Relaxed structures from a DFT study of gaseous YBr2; name: yttrium dibromide

They can include metastable forms and fragments. An ion may have rearranged or come apart. Learned potentials proposed many of the starting structures.

The neutral form of YBr2 (2 Br and 1 Y atoms, doublet), relaxed in ωB97X-D3(BJ):
3
pbc="F F F"
Y 0.285 0.584 0.235
Br -2.109 0.198 1.056
Br 1.824 -0.781 -1.291

The cation of YBr2 (2 Br and 1 Y atoms, charge +1, singlet), relaxed in ωB97X-D3(BJ):
3
pbc="F F F"
Y 0.345 0.78 0.267
Br -1.926 0.029 0.906
Br 1.58 -0.81 -1.173

The anion of YBr2 (2 Br and 1 Y atoms, charge -1, singlet), relaxed in ωB97X-D3(BJ):
3
pbc="F F F"
Y -0.001 0 -0.001
Br -2.22 0.541 1.319
Br 2.221 -0.541 -1.318
